Relaxed crystal structures

Y3InS (Pnma), relaxed in r2SCAN+rVV10:
{"group": "Pnma", "cell": {"a": 9.012, "b": 3.913, "c": 14.72}, "sites": [["Y", "4c", 0.0298, 0.25, 0.1118], ["Y", "4c", 0.1641, 0.25, 0.5089], ["Y", "4c", 0.2936, 0.25, 0.7843], ["In", "4c", 0.4299, 0.25, 0.172], ["S", "4c", 0.1576, 0.25, 0.9454]]}

InTaS2 (P-6m2), relaxed in r2SCAN+rVV10:
{"group": "P-6m2", "cell": {"a": 3.32, "c": 8.346}, "sites": [["Ta", "1a", 0, 0, 0], ["In", "1b", 0, 0, 0.5], ["S", "2h", "1/3", "2/3", 0.1873]]}

InTa3S6 (P-62m), relaxed in r2SCAN+rVV10:
{"group": "P-62m", "cell": {"a": 5.755, "c": 7.609}, "sites": [["Ta", "1a", 0, 0, 0], ["Ta", "2c", "1/3", "2/3", 0], ["In", "1b", 0, 0, 0.5], ["S", "6i", 0.3334, 0, 0.2045]]}

InHf3S6 (R-3), relaxed in r2SCAN+rVV10:
{"group": "R-3", "cell": {"a": 6.228, "c": 23.015}, "sites": [["In", "3a", 0, 0, 0], ["Hf", "3b", 0, 0, 0.5], ["Hf", "6c", 0, 0, 0.1694], ["S", "18f", 0.3298, -0.0021, 0.1023]]}

InZr3S6 (R-3), relaxed in r2SCAN+rVV10:
{"group": "R-3", "cell": {"a": 6.299, "c": 22.787}, "sites": [["In", "3a", 0, 0, 0], ["Zr", "3b", 0, 0, 0.5], ["Zr", "6c", 0, 0, 0.1705], ["S", "18f", 0.328, -0.0028, 0.1011]]}

InTa3S6 (R32), relaxed in r2SCAN+rVV10:
{"group": "R32", "cell": {"a": 5.749, "c": 21.802}, "sites": [["In", "3a", 0, 0, 0], ["Ta", "9e", 0.3335, 0, 0.5], ["S", "18f", 0.665, -0.0008, 0.5717]]}

InHf3S6 (C2/m), relaxed in r2SCAN+rVV10:
{"group": "C2/m", "cell": {"a": 6.221, "b": 10.774, "c": 7.714, "beta": 105.52}, "sites": [["In", "2b", 0, 0.5, 0], ["Hf", "2c", 0, 0, 0.5], ["Hf", "4h", 0, 0.333, 0.5], ["S", "4i", 0.2677, 0, 0.3007], ["S", "8j", 0.2665, 0.3336, 0.2996]]}

In2Ta3S6 (R32), relaxed in r2SCAN+rVV10:
{"group": "R32", "cell": {"a": 5.769, "c": 24.562}, "sites": [["In", "6c", 0, 0, 0.351], ["Ta", "3b", 0, 0, 0.5], ["Ta", "6c", 0, 0, 0.1669], ["S", "18f", 0.3348, -0.0011, 0.5633]]}

InTa3S6 (R32), relaxed in r2SCAN+rVV10:
{"group": "R32", "cell": {"a": 5.757, "c": 23.062}, "sites": [["In", "3a", 0, 0, 0], ["Ta", "3b", 0, 0, 0.5], ["Ta", "6c", 0, 0, 0.1674], ["S", "18f", 0.0005, 0.3329, 0.0993]]}

InTi3S6 (C2/m), relaxed in r2SCAN+rVV10:
{"group": "C2/m", "cell": {"a": 5.906, "b": 10.223, "c": 7.111, "beta": 106.1}, "sites": [["In", "2b", 0, 0.5, 0], ["Ti", "2c", 0, 0, 0.5], ["Ti", "4h", 0, 0.3324, 0.5], ["S", "4i", 0.265, 0, 0.2895], ["S", "8j", 0.2617, 0.3343, 0.2884]]}

InHf3S6 (Cm), relaxed in r2SCAN+rVV10:
{"group": "Cm", "cell": {"a": 6.225, "b": 10.775, "c": 7.86, "beta": 105.24}, "sites": [["In", "2a", 0.167, 0, 0.5], ["Hf", "2a", -0.0024, 0, -0.0087], ["Hf", "4b", 0.0009, 0.3332, -0.0002], ["S", "2a", 0.3964, 0, 0.1918], ["S", "4b", 0.399, 0.3341, 0.193], ["S", "2a", 0.5993, 0, 0.8015], ["S", "4b", 0.603, 0.3325, 0.8011]]}

InHf3S6 (R-3m), relaxed in r2SCAN+rVV10:
{"group": "R-3m", "cell": {"a": 3.593, "c": 61.948}, "sites": [["In", "3a", 0, 0, 0], ["Hf", "3b", 0, 0, 0.5], ["Hf", "6c", 0, 0, 0.4051], ["S", "6c", 0, 0, 0.0476], ["S", "6c", 0, 0, 0.1432], ["S", "6c", 0, 0, 0.2384]]}

InHf2S4 (P2/m), relaxed in r2SCAN+rVV10:
{"group": "P2/m", "cell": {"a": 6.198, "b": 3.587, "c": 7.812, "beta": 104.17}, "sites": [["In", "1a", 0, 0, 0], ["Hf", "1f", 0, 0.5, 0.5], ["Hf", "1g", 0.5, 0, 0.5], ["S", "2m", 0.7723, 0, 0.3026], ["S", "2n", 0.2721, 0.5, 0.3011]]}
